Relaxed surfaces of ZnBiHgO3 (P2/m)

Miller indices refer to the conventional cell with roughly a = 5.4 Å, b = 3.4 Å, c = 11.1 Å, beta = 90.3°. A slab's termination, or an adsorbate's site, needn't be the most stable one. Unless it was free, the lattice is the bulk crystal's, which may come from another functional.

A (10-1) slab (6 Bi, 6 Hg, 18 O and 6 Zn atoms), relaxed in r2SCAN+rVV10:
36
Lattice="3.4668 0 0 0 12.1622 0 0 0 27.8067" pbc="T T F"
O 1.733 7.483 7.356
Bi 0 8.993 7.479
O 1.733 10.298 8.188
Hg 1.733 5.743 8.371
Zn 1.733 11.987 9.001
O 0 0.576 9.384
O 0 8.601 9.555
Hg 1.733 3.606 9.761
Zn 1.733 9.341 10.212
O 1.733 2.056 11.124
O 1.733 11.184 11.182
Bi 0 0.579 11.503
Bi 0 6.876 11.88
O 1.733 5.311 11.961
O 1.733 8.407 12.081
Zn 1.733 10.116 13.023
Hg 1.733 3.669 13.172
O 0 10.6 13.8
O 0 6.817 14.006
Hg 1.733 1.586 14.634
Zn 1.733 7.302 14.784
O 1.733 9.01 15.725
O 1.733 12.106 15.845
Bi 0 10.541 15.927
Bi 0 4.676 16.303
O 1.733 6.233 16.625
O 1.733 3.199 16.683
Zn 1.733 8.076 17.594
Hg 1.733 1.649 18.046
O 0 8.816 18.252
O 0 4.679 18.423
Zn 1.733 5.43 18.806
Hg 1.733 11.675 19.436
O 1.733 7.12 19.618
Bi 0 8.424 20.328
O 1.733 9.935 20.451

A (10-1) slab (10 Bi, 10 Hg, 30 O and 10 Zn atoms), relaxed in r2SCAN+rVV10 with the first 24 atoms held:
60
Lattice="3.4668 0 0 0 12.1622 0 0 0 37.0781" pbc="T T F"
O 0 7.02 13.955
Hg 1.733 1.539 14.552
Zn 1.733 7.287 14.808
O 1.733 11.988 15.655
O 1.733 8.94 15.907
Bi 0 10.468 15.941
Bi 0 4.647 16.501
O 1.733 6.175 16.535
O 1.733 3.127 16.787
Zn 1.733 7.828 17.635
Hg 1.733 1.414 17.89
O 0 8.095 18.488
O 0 4.718 18.59
Hg 1.733 11.399 19.188
Zn 1.733 4.984 19.444
O 1.733 9.685 20.291
O 1.733 6.638 20.543
Bi 0 8.165 20.577
Bi 0 2.345 21.137
O 1.733 3.873 21.171
O 1.733 0.825 21.423
Zn 1.733 5.526 22.27
Hg 1.733 11.273 22.526
O 0 5.792 23.123
O 1.733 7.536 7.314
Bi 0 9.047 7.416
O 1.733 10.361 8.13
Hg 1.733 5.84 8.406
Zn 1.733 12.036 8.963
O 0 0.612 9.365
O 0 8.659 9.485
Hg 1.733 3.711 9.817
Zn 1.733 9.393 10.145
O 1.733 2.099 11.111
O 1.733 11.222 11.183
Bi 0 0.623 11.475
Bi 0 6.928 11.854
O 1.733 8.445 11.967
O 1.733 5.363 12.051
Zn 1.733 10.103 12.99
Hg 1.733 3.714 13.238
O 0 10.44 13.835
O 0 2.373 23.243
Hg 1.733 9.099 23.84
Zn 1.733 2.71 24.088
O 1.733 7.45 25.027
O 1.733 4.368 25.111
Bi 0 5.884 25.224
Bi 0 0.027 25.603
O 1.733 1.591 25.896
O 1.733 10.714 25.967
Zn 1.733 3.42 26.933
Hg 1.733 9.102 27.261
O 0 4.154 27.593
O 0 0.039 27.713
Zn 1.733 0.777 28.115
Hg 1.733 6.973 28.672
O 1.733 2.451 28.948
Bi 0 3.766 29.662
O 1.733 5.277 29.765
